Relaxed crystal structures

Cs3In8Pb (I-4m2), relaxed in r2SCAN:
{"group": "I-4m2", "cell": {"a": 7.236, "c": 17.222}, "sites": [["Cs", "2a", 0, 0, 0], ["Cs", "4f", 0, 0.5, 0.1277], ["In", "8i", 0.2051, 0, 0.222], ["In", "8i", 0.307, 0, 0.3881], ["Pb", "2b", 0, 0, 0.5]]}

CsPb6 (Fm-3), relaxed in r2SCAN:
{"group": "Fm-3", "cell": {"a": 14.18}, "sites": [["Cs", "8c", 0.25, 0.25, 0.25], ["Pb", "48h", 0, 0.1128, 0.1839]]}

Cs4Pb9 (R32), relaxed in r2SCAN:
{"group": "R32", "cell": {"a": 9.505, "c": 25.418}, "sites": [["Cs", "6c", 0, 0, 0.2264], ["Cs", "6c", 0, 0, 0.4118], ["Pb", "9d", 0.2983, 0, 0], ["Pb", "18f", 0.8075, 0.0003, 0.0736]]}

Cs2InPb4 (I422), relaxed in r2SCAN:
{"group": "I422", "cell": {"a": 11.19, "c": 11.136}, "sites": [["Cs", "8i", 0.2904, 0, 0.5], ["In", "4e", 0, 0, 0.3004], ["Pb", "16k", 0.1908, 0.0796, 0.1177]]}

Cs4Hg2Pb9 (I4mm), relaxed in r2SCAN:
{"group": "I4mm", "cell": {"a": 11.176, "c": 10.597}, "sites": [["Cs", "8d", 0.282, 0, 0.413], ["Hg", "4b", 0, 0.5, 0.6582], ["Pb", "2a", 0, 0, 0.2104], ["Pb", "8c", 0.1544, 0.1544, 0.035], ["Pb", "8d", 0.2002, 0, 0.7904]]}

Cs3LiPb4 (Cmcm), relaxed in r2SCAN:
{"group": "Cmcm", "cell": {"a": 10.483, "b": 14.844, "c": 9.77}, "sites": [["Cs", "4a", 0, 0, 0], ["Cs", "8g", 0.1909, 0.3087, 0.25], ["Li", "4b", 0, 0.5, 0], ["Pb", "8f", 0, 0.2909, 0.593], ["Pb", "8g", 0.1532, 0.5646, 0.25]]}
